Relaxed point defects in PdIn2O4 (P21/c)

Each is one defect in a periodic cell, named by the atoms that it adds and removes. Nearby atoms may have rearranged, and its site needn't be the most stable one. Unless it was free, the lattice is the bulk crystal's, which may come from another functional.

In in place of one O atom (In25O47Pd12, charge +2, atomic moments summing to 1 μB), loosely relaxed in r2SCAN+rVV10:
84
Lattice="0 -10.7979 0 0.3049 -5.399 -9.6181 9.967 -5.399 -0.2279" pbc="T T T"
Pd 6.635 -10.742 -9.718
Pd 0.343 -10.837 -9.605
O 7.719 -14.428 -9.127
O 4.409 -9.059 -9.062
O 7.723 -9.057 -9.127
In 1.486 -15.637 -9.021
O 4.431 -14.456 -9.031
O 1.081 -9.069 -8.993
In 9.408 -13.275 -8.433
In 6.075 -13.286 -8.306
In 6.003 -7.843 -8.285
In 9.259 -18.496 -8.195
O 7.652 -11.78 -8.173
In 2.75 -7.949 -8.23
O 7.595 -17.178 -8.134
In 2.779 -13.17 -8.145
O 4.405 -11.812 -8.081
O 4.353 -17.233 -8.045
O 1.055 -11.855 -7.988
O 1.138 -6.543 -7.794
O 9.418 -14.508 -6.7
O 9.482 -9.164 -6.711
O 6.079 -14.498 -6.577
O 6.111 -9.116 -6.606
O 2.75 -14.566 -6.517
O 2.806 -9.141 -6.505
In 7.719 -15.909 -6.429
In 7.725 -10.55 -6.423
In 4.421 -15.952 -6.32
In 4.431 -10.563 -6.348
In 1.105 -10.531 -6.306
In 1.09 -5.259 -6.062
O 9.388 -17.181 -5.85
O 9.327 -11.734 -5.654
O 2.746 -11.771 -5.63
O 6.073 -11.728 -5.624
O 6.064 -6.329 -5.641
O 2.799 -6.325 -5.457
Pd 10.106 -13.488 -5.057
Pd 6.807 -13.474 -4.954
Pd 6.811 -8.069 -4.974
Pd 3.481 -13.497 -4.893
Pd 3.505 -8.095 -4.862
Pd 0.181 -13.485 -4.833
O 7.541 -15.244 -4.331
O 7.548 -9.805 -4.293
O 4.24 -15.208 -4.167
O 0.911 -9.85 -4.208
O 4.223 -9.855 -4.232
O 0.911 -4.398 -4.057
In 9.202 -16.412 -3.638
In 9.177 -10.983 -3.561
In 2.552 -11.029 -3.477
In 5.875 -11 -3.51
In 5.891 -5.619 -3.502
In 2.596 -5.61 -3.368
O 4.185 -12.438 -3.268
O 7.51 -12.411 -3.316
O 7.529 -7.037 -3.344
O 0.862 -12.435 -3.199
O 4.208 -7.061 -3.238
O 0.862 -7.007 -3.225
O 9.252 -14.962 -2.091
O 5.931 -9.75 -1.788
O 9.258 -9.803 -1.824
O 5.893 -4.322 -1.803
O 2.642 -9.807 -1.711
In 7.573 -8.334 -1.653
O 2.601 -4.355 -1.678
In 4.238 -13.726 -1.596
In 7.551 -13.646 -1.624
In 0.933 -8.258 -1.586
In 4.247 -8.32 -1.544
In 0.923 -2.942 -1.51
O 9.24 -7.195 -0.938
O 5.864 -12.523 -0.786
O 5.869 -7.139 -0.835
O 9.29 -12.656 -0.717
O 2.587 -12.532 -0.717
O 2.563 -7.176 -0.718
Pd 8.796 -5.274 -0.305
Pd 6.643 -10.771 -0.164
Pd 3.518 -10.846 -0.12
Pd 3.323 -5.4 -0.082

In in place of one O atom (In25O47Pd12, charge -2, atomic moments summing to 0.9 μB), loosely relaxed in r2SCAN+rVV10:
84
Lattice="0 -10.7979 0 0.3049 -5.399 -9.6181 9.967 -5.399 -0.2279" pbc="T T T"
Pd 10.245 -21.556 -9.818
Pd 9.303 -16.469 -9.759
Pd 7.006 -10.77 -9.751
Pd 6.716 -16.151 -9.729
O 7.743 -19.781 -9.11
O 7.662 -14.454 -9.105
O 4.399 -14.385 -9.109
O 1.011 -14.36 -9.043
O 1.168 -8.955 -8.953
O 4.357 -9.018 -8.988
In 1.604 -11.053 -8.628
In 9.378 -13.283 -8.374
In 9.34 -18.597 -8.264
In 6.079 -13.242 -8.274
In 6.002 -7.927 -8.278
O 4.335 -17.191 -8.058
O 7.318 -17.132 -8.052
In 2.79 -13.411 -8.105
O 4.557 -11.793 -8.113
O 7.732 -11.827 -8.129
In 2.704 -7.748 -8.135
O 0.983 -6.389 -7.921
O 6.025 -14.573 -6.607
O 9.263 -14.5 -6.642
O 6.099 -9.177 -6.569
O 9.426 -9.177 -6.648
O 2.802 -9.116 -6.485
In 7.686 -15.968 -6.363
O 2.778 -14.659 -6.442
In 4.366 -10.616 -6.365
In 7.733 -10.608 -6.395
In 4.422 -16.038 -6.27
In 1.081 -5.222 -6.156
In 1.002 -10.565 -6.109
O 6.025 -11.788 -5.665
O 9.314 -17.214 -5.639
O 9.357 -11.772 -5.634
O 2.761 -6.419 -5.576
O 2.722 -11.818 -5.498
O 6.064 -6.376 -5.54
Pd 6.719 -13.535 -4.975
Pd 10.096 -13.526 -5.048
Pd 3.55 -8.128 -4.902
Pd 6.818 -8.139 -4.941
Pd 3.488 -13.554 -4.814
Pd 0.152 -2.765 -4.744
O 7.571 -9.909 -4.317
O 7.539 -15.246 -4.236
O 4.223 -9.899 -4.224
O 0.872 -9.882 -4.075
O 0.924 -4.526 -4.064
O 4.227 -4.525 -4.148
In 9.179 -16.484 -3.507
In 9.213 -11.146 -3.453
In 5.873 -11.021 -3.531
O 7.373 -12.511 -3.39
In 2.559 -11.077 -3.387
In 5.903 -5.637 -3.429
O 1.004 -7.161 -3.317
O 4.335 -7.11 -3.312
O 7.519 -7.083 -3.321
In 2.606 -5.738 -3.317
O 4.21 -12.447 -3.221
O 0.867 -12.49 -3.131
O 9.184 -9.646 -1.953
O 9.253 -15.195 -1.859
O 5.916 -9.747 -1.825
O 2.639 -9.759 -1.724
O 2.643 -4.29 -1.731
O 5.918 -4.343 -1.737
In 7.573 -13.742 -1.65
O 9.256 -12.471 -1.613
In 4.293 -8.322 -1.603
In 7.573 -8.324 -1.615
In 4.224 -13.66 -1.513
In 0.979 -8.347 -1.532
In 0.896 -2.969 -1.426
O 2.677 -6.952 -1.191
O 5.874 -12.552 -0.801
O 9.206 -7.15 -0.846
O 5.935 -7.109 -0.843
O 2.563 -12.496 -0.736
Pd 3.539 -5.39 -0.198
Pd 3.319 -10.761 -0.08

In in place of one Pd atom (In25O48Pd11, charge +1), loosely relaxed in r2SCAN+rVV10:
84
Lattice="0 -10.7979 0 0.3049 -5.399 -9.6181 9.967 -5.399 -0.2279" pbc="T T T"
In 9.738 -10.664 -9.646
O 7.911 -19.939 -9.161
O 7.672 -14.453 -9.119
O 4.38 -14.449 -9.028
O 1.105 -9.049 -8.984
O 4.379 -9.042 -9.036
O 1.004 -14.438 -8.933
In 9.38 -13.408 -8.395
In 9.386 -18.521 -8.283
In 6.04 -13.257 -8.312
In 6.035 -7.896 -8.308
In 2.716 -13.282 -8.226
O 7.77 -11.791 -8.194
In 2.697 -7.827 -8.227
O 4.345 -17.229 -8.072
O 7.635 -17.245 -8.147
O 4.368 -11.833 -8.076
O 1.093 -11.785 -8.005
O 0.913 -6.437 -7.954
O 9.408 -14.562 -6.652
O 9.423 -9.16 -6.695
O 6.097 -14.524 -6.609
O 6.127 -9.151 -6.622
O 2.765 -14.537 -6.512
O 2.783 -9.117 -6.532
In 4.407 -15.957 -6.363
In 7.709 -15.976 -6.431
In 4.406 -10.562 -6.367
In 7.743 -10.59 -6.39
In 1.113 -10.559 -6.274
In 1.095 -5.194 -6.227
O 9.389 -17.193 -5.81
O 6.062 -11.752 -5.658
O 9.377 -11.747 -5.651
O 2.75 -11.751 -5.559
O 6.045 -6.356 -5.644
O 2.752 -6.348 -5.549
Pd 6.8 -13.499 -4.978
Pd 6.806 -8.097 -4.977
Pd 3.487 -13.498 -4.883
Pd 3.488 -8.098 -4.89
Pd 0.156 -8.109 -4.797
Pd 0.16 -2.716 -4.826
O 7.539 -15.261 -4.325
O 7.552 -9.835 -4.282
O 4.227 -15.248 -4.216
O 0.902 -9.873 -4.175
O 4.223 -9.85 -4.229
O 0.91 -4.443 -4.108
In 9.195 -16.427 -3.62
In 5.871 -11.014 -3.518
In 9.205 -11.031 -3.549
In 5.87 -5.633 -3.51
In 2.555 -11.031 -3.422
In 2.565 -5.638 -3.403
O 7.496 -12.443 -3.35
O 4.195 -7.074 -3.251
O 7.512 -7.057 -3.346
O 0.85 -12.456 -3.194
O 4.197 -12.456 -3.248
O 0.874 -7.073 -3.17
O 9.247 -15.117 -1.936
O 9.261 -9.762 -1.853
O 5.924 -9.77 -1.784
O 5.953 -4.358 -1.793
In 7.584 -13.686 -1.661
O 2.578 -9.773 -1.698
O 2.62 -4.358 -1.704
In 7.564 -8.344 -1.648
In 4.241 -13.719 -1.542
In 4.233 -8.342 -1.546
In 0.926 -2.926 -1.494
In 0.92 -8.313 -1.442
O 9.219 -12.524 -0.877
O 9.197 -7.153 -0.896
O 5.923 -12.595 -0.774
O 5.893 -7.147 -0.826
O 2.553 -12.528 -0.745
O 2.586 -7.152 -0.736
Pd 6.631 -10.81 -0.155
Pd 6.623 -5.402 -0.179
Pd 3.32 -10.794 -0.078
Pd 3.332 -5.397 -0.077
Pd 0.036 -5.389 -0.016
